Relaxed structures: Fm-3m Al(100) on Pmmm KAuO2(010)

9 cells of Al(100) on 4 of KAuO2(010), with [01-1] along [201]; the film is strained by +1.4% and −2.7% in the plane and +0.9% along its normal. The learned potential PET-MAD placed the film on the substrate, for up to three pairs of terminations. DFT then relaxed up to 6 Å on each side of the interface, with the rest of the substrate held and the rest of the film rigid, and the same atoms of each slab alone.

The interface (Al54Au28K28O56), relaxed in r2SCAN+rVV10:
166
Lattice="-6.0499 5.8059 0 -6.0499 -5.8059 0 0 0 51.2" pbc="T T F"
K -12.095 -0.003 6.811
K -6.045 -0.003 6.811
O -7.553 -4.226 8.334
O -4.54 -4.226 8.33
Au -9.071 -2.903 8.32
O -7.555 -1.581 8.337
O -4.539 -1.581 8.333
O -7.553 1.58 8.334
O -4.54 1.58 8.33
Au -9.071 2.902 8.32
O -7.555 4.225 8.337
O -4.539 4.225 8.333
Au -6.046 -2.903 8.379
Au -6.046 2.903 8.379
K -9.072 0 9.982
K -3.022 0 9.982
K -12.097 0.001 10.165
K -6.047 0.001 10.165
O -7.563 -4.231 11.864
O -4.537 -4.23 11.864
Au -9.074 -2.902 11.869
Au -6.05 -2.902 11.865
Au -3.024 -2.902 11.869
O -7.563 -1.574 11.864
O -4.538 -1.574 11.864
O -7.563 1.575 11.864
O -4.537 1.575 11.864
Au -6.05 2.904 11.865
O -7.563 4.232 11.864
O -4.538 4.232 11.864
K -9.075 0 13.615
K -6.05 0 13.615
K -3.025 0 13.615
K 0 0 13.615
O -7.562 -4.238 15.374
O -4.537 -4.238 15.374
Au -6.05 -2.903 15.374
Au -3.025 -2.903 15.374
O -7.562 -1.568 15.374
O -4.537 -1.568 15.374
O -7.562 1.568 15.374
O -4.537 1.568 15.374
Au -6.05 2.903 15.374
Au -3.025 2.903 15.374
O -7.562 4.238 15.374
O -4.537 4.238 15.374
K -9.075 0 17.134
K -6.05 0 17.134
K -3.025 0 17.134
K 0 0 17.134
O -7.562 -4.238 18.894
O -4.537 -4.238 18.894
Au -6.05 -2.903 18.894
Au -3.025 -2.903 18.894
O -7.562 -1.568 18.894
O -4.537 -1.568 18.894
O -7.562 1.568 18.894
O -4.537 1.568 18.894
Au -6.05 2.903 18.894
Au -3.025 2.903 18.894
O -7.562 4.238 18.894
O -4.537 4.238 18.894
K -9.075 0 20.654
K -6.05 0 20.654
K -3.025 0 20.654
K 0 0 20.654
O -7.562 -4.238 22.413
O -4.537 -4.238 22.413
Au -6.05 -2.903 22.413
Au -3.025 -2.903 22.413
O -7.562 -1.568 22.413
O -4.537 -1.568 22.413
O -7.562 1.568 22.413
O -4.537 1.568 22.413
Au -6.05 2.903 22.413
Au -3.025 2.903 22.413
O -7.562 4.238 22.413
O -4.537 4.238 22.413
K -9.075 0 24.173
K -6.05 0 24.173
K -3.025 0 24.173
K 0 0 24.173
O -7.559 -4.231 25.928
O -4.536 -4.231 25.93
Au -9.072 -2.904 25.927
Au -6.047 -2.904 25.932
O -7.559 -1.576 25.928
O -4.536 -1.576 25.929
O -7.559 1.575 25.929
O -4.536 1.574 25.929
Au -9.072 2.902 25.927
Au -6.047 2.902 25.932
O -7.559 4.23 25.929
O -4.536 4.23 25.929
K -9.069 0.001 27.617
K -3.019 -0.004 27.618
K -12.094 -0.002 27.829
K -6.044 -0.002 27.829
O -7.559 -4.22 29.437
O -4.526 -4.22 29.444
Au -9.068 -2.905 29.409
O -7.559 -1.591 29.437
O -4.526 -1.59 29.444
O -7.56 1.585 29.444
O -4.526 1.586 29.437
Au -9.068 2.901 29.417
O -7.56 4.216 29.445
O -4.526 4.215 29.437
Au -6.042 -2.905 29.457
Au -6.043 2.901 29.458
K -9.068 -0.015 30.934
K -3.018 0.01 30.935
Al -3.028 2.899 34.249
Al -5.044 -2.907 34.259
Al -7.062 -0.968 34.271
Al -3.029 -0.982 34.338
Al -9.079 0.974 34.338
Al -5.045 0.96 34.27
Al -1.012 0.96 34.271
Al -7.063 2.899 34.258
Al -5.045 4.838 34.27
Al -5.051 -4.841 36.268
Al -7.062 -2.907 36.257
Al -3.029 -2.907 36.284
Al -9.079 -0.981 36.268
Al -5.051 -0.973 36.268
Al -7.056 0.965 36.268
Al -3.029 0.973 36.268
Al -5.045 2.899 36.257
Al -7.056 4.833 36.268
Al -5.048 -2.907 38.197
Al -7.061 -0.973 38.195
Al -3.029 -0.969 38.197
Al -9.079 0.96 38.197
Al -5.046 0.965 38.195
Al -1.012 0.965 38.195
Al -7.059 2.899 38.197
Al -3.029 2.899 38.197
Al -5.046 4.832 38.195
Al -5.045 -4.843 40.226
Al -7.062 -2.907 40.226
Al -3.029 -2.907 40.226
Al -9.079 -0.972 40.226
Al -5.045 -0.972 40.226
Al -1.012 -0.972 40.226
Al -7.062 0.963 40.226
Al -3.029 0.963 40.226
Al -5.045 2.899 40.226
Al -5.046 -2.907 42.25
Al -7.063 -0.972 42.25
Al -3.03 -0.972 42.25
Al -9.079 0.963 42.25
Al -5.046 0.963 42.25
Al -1.013 0.964 42.25
Al -7.063 2.899 42.25
Al -3.03 2.899 42.25
Al -5.046 4.834 42.25
Al -7.06 -2.909 44.292
Al -9.077 -0.973 44.292
Al -5.044 -0.973 44.292
Al -11.094 0.962 44.292
Al -7.06 0.962 44.292
Al -3.027 0.962 44.292
Al -9.077 2.897 44.292
Al -5.044 2.897 44.292
Al -7.06 4.833 44.292

The strained slab of Fm-3m Al(100) alone (Al54), relaxed in r2SCAN+rVV10:
54
Lattice="-6.0499 5.8059 0 -6.0499 -5.8059 0 0 0 24" pbc="T T F"
Al -5.046 -2.908 7.08
Al -7.063 -0.973 7.08
Al -3.03 -0.973 7.08
Al -9.079 0.963 7.08
Al -5.046 0.963 7.08
Al -1.013 0.963 7.08
Al -7.063 2.898 7.08
Al -3.03 2.898 7.08
Al -5.046 4.833 7.08
Al -5.046 -4.843 9.062
Al -7.063 -2.908 9.062
Al -3.029 -2.908 9.062
Al -9.079 -0.973 9.062
Al -5.046 -0.973 9.062
Al -1.013 -0.973 9.062
Al -7.063 0.963 9.062
Al -3.029 0.963 9.062
Al -5.046 2.898 9.062
Al -5.046 -2.908 10.987
Al -7.063 -0.973 10.987
Al -3.029 -0.973 10.987
Al -9.079 0.963 10.987
Al -5.046 0.963 10.987
Al -1.013 0.963 10.987
Al -7.063 2.898 10.987
Al -3.029 2.898 10.987
Al -5.046 4.833 10.987
Al -5.047 -4.843 13.014
Al -7.063 -2.908 13.014
Al -3.03 -2.908 13.014
Al -9.08 -0.972 13.014
Al -5.047 -0.972 13.014
Al -1.013 -0.972 13.014
Al -7.063 0.963 13.014
Al -3.03 0.963 13.014
Al -5.047 2.898 13.014
Al -5.047 -2.908 15.038
Al -7.064 -0.972 15.038
Al -3.031 -0.972 15.038
Al -9.081 0.963 15.038
Al -5.047 0.963 15.038
Al -1.014 0.963 15.038
Al -7.064 2.898 15.038
Al -3.031 2.898 15.038
Al -5.047 4.834 15.038
Al -7.061 -2.909 17.08
Al -9.078 -0.974 17.08
Al -5.045 -0.974 17.08
Al -11.095 0.962 17.08
Al -7.061 0.962 17.08
Al -3.028 0.962 17.08
Al -9.078 2.897 17.08
Al -5.045 2.897 17.08
Al -7.061 4.832 17.08
